Relaxed structures from a DFT study of Si on N's site in free-standing monolayer h-BN

They can include metastable forms and reference structures, such as a clean host or a free molecule. Learned potentials proposed many of the starting structures, and made any amorphous part.

A slab (B81N80Si, charge +2, net moment 1 μB), relaxed in r2SCAN+rVV10:
162
Lattice="22.4948 0 0 -11.2474 19.4811 0 0 0 16" pbc="T T F"
Si 0.002 1.444 6.97
B 1.355 2.225 8.424
B 21.14 2.226 8.422
B 11.249 19.36 8.422
N 2.512 1.44 8.655
N 19.984 1.44 8.653
N -1.252 3.62 8.655
N 1.253 3.62 8.655
B 0.001 4.352 8.702
N -9.988 18.751 8.654
N 9.99 18.751 8.653
B -8.728 19.47 8.701
B 8.729 19.47 8.7
B 3.774 2.173 8.788
B 18.722 2.173 8.787
N 3.754 3.61 8.819
N 18.742 3.61 8.819
B 2.52 4.346 8.789
B 19.976 4.347 8.789
N 0.001 5.772 8.832
N 11.248 16.591 8.819
B 9.993 17.291 8.788
B 12.503 17.291 8.789
N -7.498 18.76 8.83
N 7.499 18.76 8.829
B 5.007 0 8.882
B 17.489 0 8.881
N 5.003 1.444 8.874
N 17.493 1.444 8.873
B 6.258 2.167 8.934
B 16.238 2.167 8.933
N 6.251 3.609 8.945
N 16.245 3.609 8.945
B 5.009 4.335 8.908
B 17.487 4.335 8.908
N -2.501 5.776 8.876
N 2.503 5.775 8.876
N 5.002 5.773 8.946
N 17.495 5.773 8.946
B -3.755 6.5 8.936
B -1.252 6.501 8.884
B 1.254 6.5 8.884
B 3.756 6.5 8.936
N -1.249 7.936 8.945
N 1.251 7.936 8.945
N 9.999 14.428 8.946
N 12.498 14.428 8.946
B -8.745 15.143 8.935
B 8.747 15.143 8.935
B 11.248 15.141 8.908
N -8.746 16.591 8.875
N -6.249 16.595 8.943
N 6.251 16.595 8.942
N 8.747 16.592 8.874
B -7.493 17.31 8.883
B 7.495 17.31 8.882
N -4.999 18.761 8.942
N 5 18.761 8.941
B 7.501 0.002 8.973
B 10 0 9.009
B 12.497 0 9.009
B 14.995 0.002 8.972
N 7.5 1.444 8.973
N 9.999 1.443 9.011
N 12.498 1.443 9.011
N 14.996 1.444 8.972
B 8.751 2.165 8.998
B 11.248 2.166 9.016
B 13.746 2.166 8.997
N 8.75 3.608 9.003
N 11.248 3.608 9.02
N 13.747 3.608 9.003
B 7.503 4.332 8.985
B 10 4.33 9.017
B 12.496 4.329 9.017
B 14.993 4.332 8.985
N 7.5 5.773 8.999
N 9.999 5.773 9.023
N 12.498 5.773 9.023
N 14.996 5.773 8.998
B 6.254 6.496 8.986
B 8.75 6.494 9.017
B 11.248 6.495 9.027
B 13.747 6.494 9.017
B 16.242 6.496 8.986
N -3.749 7.937 8.975
N 3.751 7.937 8.976
N 6.25 7.937 9.006
N 8.749 7.937 9.024
N 11.248 7.937 9.03
N 13.747 7.937 9.024
N 16.246 7.938 9.005
B -5 8.66 9
B -2.501 8.66 8.976
B 0.001 8.661 8.962
B 2.503 8.66 8.976
B 5.001 8.659 9.001
B 7.5 8.66 9.02
B 10 8.658 9.028
B 12.497 8.657 9.028
B 14.996 8.66 9.019
N -4.998 10.102 9.014
N -2.499 10.101 9.001
N 0.001 10.1 8.995
N 2.5 10.101 9.002
N 5 10.101 9.014
N 7.499 10.101 9.022
N 9.999 10.101 9.024
N 12.498 10.101 9.024
N 14.997 10.101 9.022
B -6.249 10.822 9.018
B -3.749 10.824 9.012
B -1.248 10.823 9.005
B 1.25 10.822 9.006
B 3.75 10.824 9.013
B 6.251 10.822 9.019
B 8.748 10.821 9.02
B 11.248 10.822 9.018
B 13.749 10.821 9.019
N -6.248 12.266 9.013
N -3.749 12.266 9.017
N -1.249 12.266 9.017
N 1.251 12.266 9.017
N 3.75 12.266 9.018
N 6.249 12.266 9.014
N 8.749 12.265 9.005
N 11.248 12.265 8.999
N 13.748 12.265 9.005
B -7.497 12.986 9
B -4.997 12.987 9.012
B -2.5 12.987 9.018
B 0.001 12.989 9.019
B 2.501 12.987 9.018
B 4.999 12.986 9.012
B 7.499 12.986 9
B 9.999 12.983 8.986
B 12.497 12.983 8.986
N -7.498 14.429 8.974
N -4.998 14.431 9
N -2.499 14.431 9.016
N 0.001 14.431 9.021
N 2.501 14.431 9.016
N 5 14.431 9
N 7.499 14.43 8.974
B -6.248 15.149 8.974
B 6.25 15.15 8.974
B -3.749 15.153 9.004
B -1.248 15.152 9.018
B 1.25 15.151 9.018
B 3.75 15.153 9.003
N -3.75 16.596 8.992
N -1.249 16.595 9.015
N 1.251 16.595 9.015
N 3.751 16.596 8.992
B -4.996 17.315 8.96
B -2.499 17.316 9.003
B 0.001 17.318 9.016
B 2.501 17.317 9.002
B 4.998 17.315 8.959
N -2.499 18.76 8.998
N 0.001 18.76 9.014
N 2.501 18.76 8.998

A slab (B81N80Si, charge +2, net moment 1 μB), relaxed in r2SCAN+rVV10:
162
Lattice="22.4948 0 0 -11.2474 19.4811 0 0 0 16" pbc="T T F"
Si 0.023 1.426 6.936
B 21.069 2.268 8.021
N 19.924 1.494 8.386
N 1.192 3.504 8.441
N -1.328 3.646 8.385
B -0.058 4.31 8.45
N 10.059 18.863 8.44
B 19.985 0.062 8.451
B 2.485 4.28 8.539
N 2.476 5.722 8.54
N 8.781 16.642 8.539
B 10.034 17.355 8.538
B -11.118 19.454 8.549
B 1.338 2.069 8.551
B 19.939 4.361 8.65
N -0.017 5.739 8.583
B 1.235 6.467 8.58
B 3.735 6.466 8.597
N 1.243 7.91 8.633
N 3.739 7.911 8.605
B 2.494 8.64 8.627
B 4.991 8.646 8.629
N 4.997 10.093 8.629
B 3.75 10.817 8.648
B 6.248 10.824 8.638
N 6.256 12.273 8.629
B 5.005 12.992 8.648
B 7.506 13.003 8.628
N 7.516 14.454 8.605
B 6.263 15.168 8.627
B 8.766 15.179 8.595
N 6.27 16.617 8.634
B 7.515 17.344 8.581
N 7.52 18.793 8.585
B 17.496 0.02 8.702
B 18.692 2.2 8.651
N 3.733 3.578 8.689
N 18.704 3.633 8.725
B 4.994 4.317 8.725
N 4.987 5.753 8.655
B -1.266 6.486 8.699
B 6.241 6.486 8.694
N 6.241 7.929 8.661
B -0.002 8.645 8.71
B 7.492 8.659 8.692
N 2.499 10.087 8.659
N 7.496 10.104 8.665
B 1.252 10.812 8.719
B 8.745 10.83 8.691
N 3.756 12.263 8.668
N 8.752 12.278 8.66
B 2.508 12.984 8.724
B 10.002 13 8.691
N 5.013 14.44 8.659
N 10.009 14.452 8.652
B 3.761 15.157 8.721
B 11.257 15.164 8.722
N 11.266 16.625 8.687
B 5.01 17.327 8.712
B 15 0.007 8.845
N 17.474 1.458 8.772
N 6.24 3.6 8.833
B 7.493 4.328 8.834
N -2.523 5.786 8.77
N 7.488 5.768 8.77
B 8.738 6.495 8.796
N -1.254 7.925 8.753
N 8.74 7.939 8.753
B -2.503 8.654 8.841
B 9.99 8.664 8.786
N 0.003 10.088 8.752
N 9.993 10.109 8.752
B -1.244 10.814 8.827
B 11.242 10.832 8.793
N 1.258 12.258 8.755
N 11.247 12.278 8.766
B 0.01 12.981 8.827
B 12.496 12.994 8.83
N 2.511 14.43 8.756
N 12.5 14.443 8.829
B 1.261 15.148 8.828
N 3.764 16.601 8.754
B 2.511 17.318 8.831
N 5.009 18.771 8.757
B 12.502 0 8.925
N 2.525 1.409 8.892
N 12.494 1.445 8.947
N 14.987 1.448 8.897
B 3.779 2.153 8.862
B 6.261 2.161 8.929
B 8.751 2.165 8.949
B 13.738 2.17 8.938
B 16.224 2.177 8.869
N 8.741 3.608 8.899
N 11.238 3.611 8.941
N 16.224 3.619 8.911
B 9.99 4.332 8.903
B 12.484 4.335 8.948
B 14.977 4.341 8.95
B 17.463 4.35 8.859
N 9.987 5.776 8.863
N 12.484 5.78 8.933
N 17.476 5.788 8.909
B 11.236 6.501 8.885
B 13.733 6.503 8.946
B 16.227 6.507 8.948
B 18.725 6.509 8.866
N -3.757 7.944 8.893
N 11.237 7.944 8.853
N 13.735 7.946 8.931
B 12.486 8.667 8.883
B 14.986 8.669 8.944
B 17.488 8.665 8.934
N -5.001 10.105 8.941
N -2.496 10.096 8.868
N 12.49 10.111 8.86
N 14.99 10.109 8.936
B -6.252 10.825 8.949
B -3.746 10.82 8.92
B 13.742 10.83 8.898
N -3.742 12.261 8.944
N -1.241 12.258 8.862
N 13.745 12.274 8.894
B -7.496 12.986 8.944
B -2.49 12.98 8.924
N 0.012 14.425 8.864
B -8.737 15.144 8.926
B -1.236 15.145 8.93
N 1.263 16.593 8.864
B -9.971 17.298 8.861
B 0.012 17.314 8.927
N -9.954 18.756 8.893
N 0.009 18.757 8.949
N 2.507 18.761 8.872
N 5.011 1.435 8.971
N 7.504 1.44 8.976
N 9.999 1.442 8.967
B 11.245 2.168 8.954
N 13.733 3.614 8.957
N 14.98 5.783 8.961
N 16.235 7.948 8.954
N -6.246 12.267 8.961
B -4.991 12.982 8.974
N -7.492 14.429 8.972
N -4.988 14.424 9.007
N -2.487 14.424 8.958
B -6.237 15.141 9.019
B -3.736 15.145 9.005
N -8.733 16.59 8.97
N -3.735 16.588 9.034
N -1.236 16.59 8.96
B -7.475 17.297 9.045
B -2.485 17.311 9.007
N -2.487 18.755 9.011
B -8.69 19.449 8.975
B -6.219 19.472 9.046
B -3.733 19.478 9.022
B -1.239 19.479 8.979
N -6.232 16.584 9.06
B -4.98 17.307 9.061
N -7.468 18.743 9.064
N -4.98 18.753 9.061

A slab (B81N80Si, charge +2, net moment 1 μB), relaxed in r2SCAN+rVV10:
162
Lattice="22.4948 0 0 -11.2474 19.4811 0 0 0 16" pbc="T T F"
Si 0.011 1.481 6.929
B 11.25 19.28 8.003
N 20.115 1.446 8.422
N -10.005 18.674 8.375
N 10.005 18.673 8.354
B 8.795 19.441 8.421
B 17.526 0 8.549
N 2.379 1.445 8.45
N 17.551 1.448 8.52
B 18.796 2.177 8.524
B -1.21 2.29 8.54
N 7.536 18.762 8.546
B -8.796 19.441 8.454
B 4.966 0.001 8.596
B 7.478 0.004 8.643
B 12.502 0.002 8.648
B 15.015 0.004 8.607
N 4.942 1.448 8.562
N 7.469 1.446 8.63
N 12.505 1.445 8.641
N 15.024 1.446 8.597
B 3.698 2.177 8.559
B 6.216 2.166 8.623
B 13.761 2.163 8.636
B 16.277 2.166 8.587
B 1.209 2.29 8.556
B 9.999 17.252 8.613
B 12.494 17.252 8.633
N -7.538 18.762 8.593
N -5.028 18.767 8.647
N 2.512 18.766 8.643
N 5.026 18.766 8.6
B 9.991 0.002 8.661
N 9.988 1.445 8.653
B 8.731 2.163 8.657
B 11.246 2.163 8.662
N 3.714 3.608 8.712
N 6.224 3.606 8.685
N 8.735 3.604 8.695
N 11.246 3.603 8.697
N 13.757 3.604 8.677
N 16.268 3.606 8.654
N 18.779 3.608 8.681
B 7.485 4.325 8.725
B 9.993 4.321 8.726
B 12.5 4.322 8.717
B 15.007 4.325 8.703
B 17.509 4.331 8.723
N 11.246 16.545 8.693
N -1.255 16.605 8.749
N 1.252 16.605 8.737
N 3.759 16.603 8.715
N 6.261 16.596 8.705
N 8.747 16.567 8.725
B -7.516 17.307 8.703
B -5.014 17.321 8.718
B -2.51 17.323 8.722
B -0.001 17.325 8.716
B 2.507 17.323 8.695
B 5.011 17.32 8.669
B 7.513 17.306 8.655
N -2.515 18.766 8.669
N -0.001 18.766 8.67
B 4.983 4.33 8.752
N 7.488 5.764 8.799
N 9.993 5.763 8.786
N 12.499 5.763 8.778
N 15.004 5.764 8.781
N 17.506 5.768 8.833
B 8.742 6.483 8.823
B 11.246 6.483 8.812
B 13.75 6.483 8.811
B 16.249 6.489 8.839
N 2.502 14.441 8.837
N 5.002 14.435 8.828
N 7.496 14.418 8.846
B 6.253 15.15 8.794
B 8.745 15.125 8.821
B 11.246 15.112 8.826
B -6.257 15.151 8.843
B -3.757 15.161 8.827
B -1.253 15.162 8.818
B 1.25 15.162 8.808
B 3.754 15.16 8.792
N -8.751 16.568 8.763
N -6.264 16.598 8.759
N -3.762 16.604 8.755
N -1.234 3.647 8.887
N 1.23 3.647 8.902
B -2.505 4.36 8.856
B 2.501 4.36 8.879
N 4.986 5.768 8.858
B -3.753 6.506 8.927
B 3.75 6.506 8.95
B 6.243 6.489 8.857
N 6.243 7.93 8.914
N 8.743 7.925 8.879
N 11.246 7.923 8.869
N 13.749 7.925 8.873
N 16.249 7.93 8.903
B 7.494 8.65 8.911
B 9.996 8.643 8.893
B 12.496 8.643 8.892
B 14.997 8.65 8.906
B -5.001 8.661 8.947
N 7.494 10.091 8.933
N 9.995 10.086 8.925
N 12.497 10.086 8.929
N 14.998 10.091 8.939
B 6.248 10.818 8.941
B 8.744 10.808 8.93
B 11.246 10.805 8.933
B 13.748 10.808 8.94
B 16.244 10.819 8.949
N 8.744 12.25 8.923
N 11.246 12.246 8.936
N -6.249 12.262 8.94
N -3.752 12.274 8.943
N 3.749 12.274 8.93
N 6.246 12.262 8.916
N 13.748 12.25 8.944
B -5.002 12.991 8.92
B -2.504 12.999 8.92
B -0.001 13.002 8.921
B 2.501 12.998 8.908
B 4.999 12.991 8.893
B 7.496 12.976 8.898
B 9.996 12.964 8.915
B 12.496 12.964 8.928
B 14.996 12.977 8.929
N -7.499 14.419 8.89
N -5.005 14.436 8.869
N -2.505 14.442 8.857
N -0.001 14.443 8.85
N 9.994 14.404 8.869
N 12.497 14.405 8.886
B 13.746 15.126 8.855
B -0.002 4.395 8.978
N -2.499 5.786 8.968
N 2.495 5.786 8.989
B -1.258 6.523 9.045
N -3.75 7.943 8.973
N 3.747 7.943 8.992
B -2.506 8.674 9.018
B 2.502 8.674 9.032
B 4.998 8.66 8.959
N -5 10.103 8.962
N -2.502 10.114 9.006
N -0.002 10.117 9.036
N 2.499 10.114 9.014
N 4.996 10.102 8.965
B -3.753 10.832 8.973
B -1.252 10.838 9.004
B 1.249 10.838 9.006
B 3.75 10.832 8.973
N -1.252 12.28 8.954
N 1.249 12.28 8.951
N -0.002 5.806 9.068
B 1.254 6.523 9.057
N -1.254 7.956 9.061
N 1.25 7.956 9.071
B -0.002 8.679 9.065

A slab (B81N80Si, charge +2, net moment 3 μB), relaxed in r2SCAN+rVV10:
162
Lattice="22.4948 0 0 -11.2474 19.4811 0 0 0 16" pbc="T T F"
Si -0.005 1.447 6.944
B 1.357 2.227 8.393
B 21.138 2.227 8.403
B 11.247 19.361 8.396
N 2.513 1.44 8.623
N 19.982 1.44 8.635
N -1.253 3.621 8.641
N 1.254 3.621 8.632
N -9.988 18.751 8.624
N 9.989 18.751 8.628
B 0 4.352 8.689
B -8.728 19.47 8.671
B 8.728 19.47 8.68
B 3.775 2.173 8.768
B 18.72 2.173 8.78
N 3.754 3.61 8.806
N 18.742 3.61 8.818
B 2.52 4.347 8.776
B 19.976 4.347 8.787
N 0 5.772 8.83
N 11.248 16.59 8.79
B 9.993 17.291 8.762
B 12.503 17.291 8.76
N -7.498 18.76 8.805
N 7.498 18.76 8.813
B 5.007 0 8.867
B 17.488 -0.001 8.875
N 5.004 1.444 8.859
N 17.492 1.444 8.87
B 6.258 2.167 8.931
B 16.237 2.167 8.941
N 6.251 3.609 8.947
B 5.009 4.335 8.906
B 17.486 4.335 8.918
N -2.502 5.775 8.883
N 2.502 5.775 8.874
B -1.253 6.5 8.893
B 1.253 6.5 8.889
B 3.756 6.5 8.942
N 9.998 14.428 8.93
N 12.497 14.428 8.93
B 8.746 15.143 8.92
B 11.248 15.14 8.887
B 13.75 15.143 8.92
N -8.746 16.591 8.85
N -6.249 16.595 8.936
N 6.25 16.595 8.937
N 8.747 16.591 8.852
B -7.494 17.31 8.863
B 7.494 17.31 8.867
N -4.999 18.76 8.938
N 5 18.76 8.944
B 7.501 0.001 8.977
B 9.999 -0.001 9.028
B 12.496 -0.001 9.03
B 14.995 0.001 8.983
N 7.499 1.444 8.977
N 9.998 1.443 9.029
N 12.497 1.443 9.032
N 14.996 1.444 8.984
B 8.75 2.165 9.01
B 11.248 2.166 9.036
B 13.745 2.165 9.016
N 8.749 3.608 9.018
N 11.248 3.608 9.042
N 13.746 3.608 9.025
N 16.244 3.609 8.957
B 7.502 4.332 8.995
B 10 4.329 9.037
B 12.495 4.329 9.042
B 14.993 4.332 9.005
N 5.001 5.773 8.952
N 7.499 5.772 9.012
N 9.998 5.772 9.045
N 12.497 5.772 9.049
N 14.996 5.773 9.023
N 17.494 5.773 8.963
B 6.253 6.495 8.998
B 8.749 6.494 9.036
B 13.746 6.494 9.044
B 16.242 6.495 9.009
B 18.74 6.5 8.952
N -3.75 7.937 8.999
N -1.25 7.935 8.965
N 1.25 7.935 8.962
N 3.75 7.937 8.99
N 6.25 7.937 9.02
N 8.749 7.937 9.043
N 16.246 7.937 9.031
B -5 8.659 9.027
B -2.501 8.659 9.001
B 0 8.66 8.985
B 2.502 8.659 8.995
B 5 8.659 9.017
B 7.5 8.66 9.036
B 9.999 8.657 9.048
B 14.996 8.66 9.045
N -4.999 10.101 9.041
N -2.499 10.1 9.032
N 0 10.099 9.025
N 2.5 10.1 9.027
N 4.999 10.101 9.033
N 7.499 10.101 9.037
N 9.998 10.101 9.039
N 12.497 10.101 9.042
N 14.997 10.101 9.045
B -6.25 10.822 9.041
B -3.749 10.824 9.042
B -1.249 10.822 9.038
B 1.249 10.822 9.036
B 3.75 10.824 9.036
B 6.25 10.822 9.034
B 8.747 10.821 9.03
B 11.248 10.822 9.03
B 13.748 10.821 9.035
N -6.249 12.266 9.031
N -3.749 12.266 9.046
N 3.75 12.265 9.042
N 6.249 12.265 9.025
N 8.748 12.265 9.008
N 11.248 12.265 9
N 13.747 12.265 9.012
B -7.498 12.986 9.006
B -4.998 12.986 9.032
B -2.5 12.986 9.05
B 2.501 12.986 9.047
B 4.998 12.986 9.028
B 7.498 12.986 9.003
B 9.999 12.982 8.982
B 12.497 12.982 8.983
N -7.498 14.429 8.971
N -4.999 14.431 9.014
N -2.5 14.43 9.045
N 2.5 14.43 9.044
N 5 14.43 9.012
N 7.499 14.429 8.969
B -6.249 15.149 8.974
B 6.249 15.149 8.973
B -3.749 15.153 9.022
B -1.249 15.151 9.049
B 1.249 15.151 9.049
B 3.75 15.153 9.022
N -3.75 16.596 9.005
N -1.25 16.595 9.042
N 1.25 16.595 9.042
N 3.751 16.596 9.006
B -4.996 17.315 8.96
B -2.5 17.316 9.021
B 0 17.318 9.042
B 2.5 17.316 9.022
B 4.997 17.315 8.962
N -2.5 18.76 9.013
N 0 18.76 9.038
N 2.5 18.76 9.016
B 11.248 6.495 9.052
N 11.248 7.937 9.054
N 13.747 7.937 9.051
B 12.496 8.657 9.052
N -1.25 12.265 9.053
N 1.25 12.265 9.051
B 0 12.988 9.055
N 0 14.43 9.056

A slab (B81N80Si, charge +1), relaxed in r2SCAN+rVV10:
162
Lattice="22.4948 0 0 -11.2474 19.4811 0 0 0 16" pbc="T T F"
Si -0.041 1.429 6.935
B 1.423 2.265 8.001
B 2.512 0.06 8.425
N 2.569 1.491 8.355
N -1.193 3.504 8.43
N 1.326 3.644 8.361
B 0.058 4.309 8.432
N -10.059 18.86 8.427
B 21.151 2.07 8.545
B 20.008 4.282 8.532
N -2.477 5.721 8.528
N -8.781 16.64 8.523
B 12.462 17.351 8.528
B 11.121 19.448 8.545
B 3.806 2.199 8.61
B 2.557 4.361 8.616
N 0.017 5.737 8.562
N 17.508 5.753 8.648
B -1.235 6.468 8.563
B 18.758 6.467 8.588
N -3.739 7.91 8.594
N -1.242 7.908 8.614
B -4.992 8.646 8.62
B -2.494 8.641 8.611
N -4.997 10.092 8.617
N -2.499 10.085 8.639
B -6.248 10.823 8.628
B -3.749 10.816 8.631
N -6.255 12.272 8.616
N -3.756 12.262 8.646
B -7.505 12.999 8.617
B -5.005 12.991 8.628
N -5.012 14.439 8.633
N -7.516 14.453 8.59
N 12.486 14.451 8.646
B -6.26 15.165 8.603
B 13.73 15.176 8.584
N -6.269 16.616 8.603
B -7.513 17.341 8.554
N -7.519 18.791 8.551
B 5.003 0.019 8.658
N 5.023 1.457 8.724
N 3.792 3.632 8.682
N 18.762 3.578 8.686
B 17.499 4.317 8.72
N 2.523 5.785 8.736
B 1.268 6.487 8.671
B 16.253 6.486 8.687
N 1.254 7.923 8.724
N 13.755 7.938 8.744
N 16.254 7.928 8.654
B 0.004 8.645 8.685
B 15.002 8.658 8.685
N -0.002 10.086 8.724
N 12.503 10.108 8.744
N 14.999 10.103 8.658
B -1.252 10.813 8.694
B 13.749 10.828 8.684
N -1.257 12.257 8.726
N 13.743 12.277 8.653
B -2.506 12.983 8.696
B 12.494 12.997 8.685
N -2.511 14.429 8.723
B -3.759 15.155 8.687
B 11.239 15.161 8.718
N -3.762 16.601 8.714
N 11.23 16.624 8.683
B -5.008 17.326 8.672
N -5.007 18.77 8.709
B 7.499 0.006 8.793
N 7.509 1.448 8.842
B 6.274 2.178 8.816
N 16.255 3.6 8.825
B 5.035 4.35 8.812
B 15 4.328 8.822
N 12.508 5.775 8.843
N 15.007 5.768 8.76
B 3.773 6.508 8.826
B 13.755 6.495 8.783
N 11.258 7.943 8.834
B 2.505 8.655 8.806
B 12.505 8.663 8.775
N 2.498 10.095 8.834
N 10.006 10.11 8.843
B 1.246 10.814 8.796
B 11.253 10.829 8.783
N 1.242 12.257 8.828
N 11.249 12.277 8.759
B -0.008 12.98 8.794
B 9.998 12.992 8.821
N -0.011 14.424 8.828
N 9.996 14.442 8.823
B -1.26 15.148 8.791
N -1.261 16.593 8.822
B -2.508 17.318 8.786
N -2.506 18.761 8.822
B 9.994 0.001 8.878
N 10.002 1.444 8.899
N 12.497 1.442 8.933
N 19.97 1.409 8.9
B 8.76 2.171 8.887
B 11.25 2.167 8.915
B 13.742 2.165 8.925
B 16.232 2.161 8.92
B 18.715 2.153 8.864
N 6.272 3.618 8.858
N 8.763 3.613 8.908
N 11.257 3.61 8.906
N 13.754 3.607 8.879
B 7.52 4.34 8.899
B 10.011 4.336 8.907
B 12.505 4.333 8.877
N 5.02 5.786 8.863
N 7.515 5.782 8.914
N 10.012 5.779 8.899
B 6.27 6.507 8.903
B 8.764 6.503 8.908
B 11.259 6.5 8.86
N 3.759 7.943 8.854
N 6.261 7.946 8.914
N 8.761 7.945 8.9
B 5.01 8.665 8.895
B 7.511 8.666 8.91
B 10.009 8.665 8.861
N 5.002 10.104 8.907
N 7.506 10.108 8.909
B 3.748 10.819 8.886
B 6.252 10.824 8.919
B 8.755 10.828 8.878
N 3.743 12.26 8.912
N 6.248 12.266 8.936
N 8.751 12.273 8.879
B 2.491 12.979 8.89
B 4.993 12.98 8.946
B 7.496 12.983 8.926
N 2.489 14.423 8.925
B 1.238 15.145 8.894
B 8.738 15.142 8.919
N 1.238 16.589 8.924
B -0.011 17.313 8.886
B 9.972 17.296 8.86
N -0.007 18.757 8.907
N 9.956 18.755 8.896
B 1.24 19.479 8.943
N 14.991 1.44 8.959
N 17.485 1.434 8.97
N 4.989 14.423 8.983
N 7.493 14.428 8.958
B 3.736 15.142 8.977
B 6.236 15.139 9.002
N 3.736 16.587 9.009
N 6.234 16.584 9.048
N 8.735 16.59 8.967
B 2.485 17.31 8.976
B 4.98 17.306 9.044
B 7.475 17.295 9.04
N 2.489 18.755 8.982
N 4.982 18.752 9.048
B 8.691 19.448 8.979
B 3.732 19.477 9.002
B 6.218 19.471 9.041
N 7.469 18.743 9.065

A slab (B81N80Si, charge +1, net moment 2 μB), relaxed in r2SCAN+rVV10:
162
Lattice="22.4948 0 0 -11.2474 19.4811 0 0 0 16" pbc="T T F"
Si 0 1.432 6.91
B 11.247 19.181 7.829
B 1.384 2.308 8.132
B 21.111 2.308 8.134
N -9.981 18.672 8.249
N 2.499 1.444 8.35
N 9.981 18.671 8.25
N 19.995 1.444 8.351
B -8.751 19.446 8.366
B 8.751 19.445 8.367
N -1.266 3.666 8.477
N 1.267 3.667 8.477
B 3.766 2.173 8.587
B 18.729 2.173 8.587
B 0.001 4.383 8.561
B 9.989 17.256 8.6
B 12.506 17.256 8.599
N -7.514 18.757 8.601
N 7.514 18.756 8.601
N 4.992 1.443 8.688
N 17.503 1.443 8.687
N 3.749 3.613 8.695
N 18.746 3.613 8.694
B -2.526 4.372 8.689
B 2.526 4.372 8.69
N 11.248 16.561 8.69
B -7.501 17.304 8.738
B 7.501 17.304 8.738
B -6.254 19.477 8.693
B 6.254 19.477 8.693
B 7.494 0 8.844
B 15.001 0 8.843
N 7.492 1.444 8.847
N 15.003 1.444 8.846
B 6.25 2.166 8.8
B 16.245 2.166 8.798
B 5.007 4.336 8.833
B 17.488 4.335 8.831
N -2.505 5.79 8.847
N 0 5.79 8.779
N 2.506 5.79 8.849
N -8.745 16.575 8.778
N -6.255 16.596 8.848
N 6.256 16.596 8.848
N 8.745 16.575 8.779
N -5.011 18.762 8.796
N 5.011 18.761 8.796
B 9.996 0.001 8.905
B 12.499 0.001 8.904
N 9.996 1.443 8.909
N 12.5 1.443 8.909
B 8.747 2.165 8.898
B 11.248 2.164 8.925
B 13.748 2.165 8.896
N 6.246 3.607 8.853
N 8.746 3.606 8.931
N 13.749 3.606 8.929
N 16.25 3.607 8.851
B 7.501 4.33 8.925
B 14.994 4.33 8.923
N 4.999 5.772 8.927
N 17.496 5.772 8.925
B -3.76 6.509 8.935
B -1.255 6.515 8.87
B 1.256 6.515 8.87
B 3.76 6.509 8.937
B -6.251 15.149 8.942
B 6.251 15.149 8.942
B 8.746 15.132 8.916
B 11.248 15.125 8.881
B 13.749 15.132 8.915
N -3.755 16.599 8.914
N -1.252 16.599 8.948
N 1.252 16.599 8.948
N 3.755 16.599 8.914
B -5.002 17.315 8.85
B -2.502 17.318 8.916
B 0 17.319 8.937
B 2.502 17.318 8.916
B 5.003 17.315 8.85
N -2.505 18.762 8.889
N 0 18.762 8.916
N 2.506 18.762 8.888
N 11.248 3.606 8.953
B 9.998 4.328 8.967
B 12.497 4.328 8.966
N 7.497 5.769 8.981
N 9.997 5.769 9.008
N 12.498 5.769 9.007
N 14.998 5.769 8.979
B 6.253 6.495 8.987
B 8.75 6.492 9.019
B 11.248 6.49 9.03
B 13.745 6.492 9.018
B 16.242 6.495 8.985
N -3.752 7.942 9.009
N -1.25 7.944 8.973
N 1.251 7.944 8.974
N 3.752 7.942 9.011
N 6.249 7.935 9.04
N 16.246 7.935 9.039
B -5.004 8.663 9.044
B -2.503 8.668 9.016
B 0 8.67 8.998
B 2.504 8.668 9.017
B 5.004 8.663 9.045
N 0 10.106 9.041
B -1.251 10.83 9.049
B 1.251 10.83 9.049
N -1.25 12.271 9.046
N 1.251 12.271 9.046
B -5.001 12.989 9.037
B -2.501 12.992 9.034
B 0 12.993 9.034
B 2.501 12.992 9.035
B 5.001 12.989 9.037
B 7.498 12.98 9.04
B 9.998 12.975 9.037
B 12.498 12.975 9.036
B 14.997 12.98 9.039
N -7.498 14.425 8.978
N -5.002 14.433 8.989
N -2.502 14.435 9
N 0 14.435 9.005
N 2.502 14.435 9.001
N 5.002 14.433 8.99
N 7.498 14.425 8.979
N 9.997 14.419 8.958
N 12.498 14.419 8.958
B -3.751 15.154 8.968
B -1.251 15.156 8.984
B 1.251 15.156 8.985
B 3.752 15.154 8.969
N 8.748 7.932 9.059
N 11.248 7.932 9.065
N 13.747 7.932 9.058
B 7.501 8.656 9.065
B 9.998 8.653 9.075
B 12.497 8.653 9.075
B 14.995 8.656 9.064
N -5 10.103 9.068
N -2.5 10.106 9.051
N 2.501 10.106 9.052
N 5 10.103 9.07
N 7.498 10.098 9.083
N 9.998 10.096 9.09
N 12.498 10.096 9.09
N 14.997 10.098 9.083
B -3.752 10.828 9.061
B 3.752 10.828 9.062
B 6.251 10.822 9.075
B 8.749 10.817 9.084
B 11.248 10.815 9.086
B 13.746 10.817 9.084
B 16.244 10.822 9.074
N -6.249 12.265 9.059
N -3.751 12.269 9.051
N 3.751 12.269 9.052
N 6.249 12.265 9.06
N 8.748 12.26 9.065
N 11.248 12.258 9.063
N 13.748 12.26 9.065
